Relaxed crystal structures

FeMoO4 (P2/c), relaxed in r2SCAN:
{"group": "P2/c", "cell": {"a": 4.629, "b": 5.651, "c": 4.911, "beta": 90.31}, "sites": [["Fe", "2e", 0, 0.171, 0.25], ["Mo", "2f", 0.5, 0.6828, 0.25], ["O", "4g", 0.2384, 0.1199, 0.9047], ["O", "4g", 0.2773, 0.39, 0.4299]]}

VMoO5 (Cc), relaxed in r2SCAN:
{"group": "Cc", "cell": {"a": 12.253, "b": 4.815, "c": 5.378, "beta": 105.27}, "sites": [["V", "4a", 0.142, 0.2528, 0.245], ["Mo", "4a", 0.8566, 0.2398, 0.2506], ["O", "4a", -0.0049, 0.121, 0.2403], ["O", "4a", 0.1123, 0.4383, 0.9784], ["O", "4a", 0.8944, 0.4278, 0.5359], ["O", "4a", 0.2992, 0.4198, 0.3629], ["O", "4a", 0.7082, 0.4205, 0.1226]]}

FeMoO4 (C2/m), relaxed in r2SCAN:
{"group": "C2/m", "cell": {"a": 9.325, "b": 5.855, "c": 4.667, "beta": 92.32}, "sites": [["Mo", "4g", 0, 0.2744, 0], ["Fe", "4i", 0.2337, 0, 0.5154], ["O", "8j", 0.146, 0.2562, 0.2924], ["O", "4i", 0.3898, 0, 0.2147], ["O", "4i", 0.0932, 0, 0.8086]]}
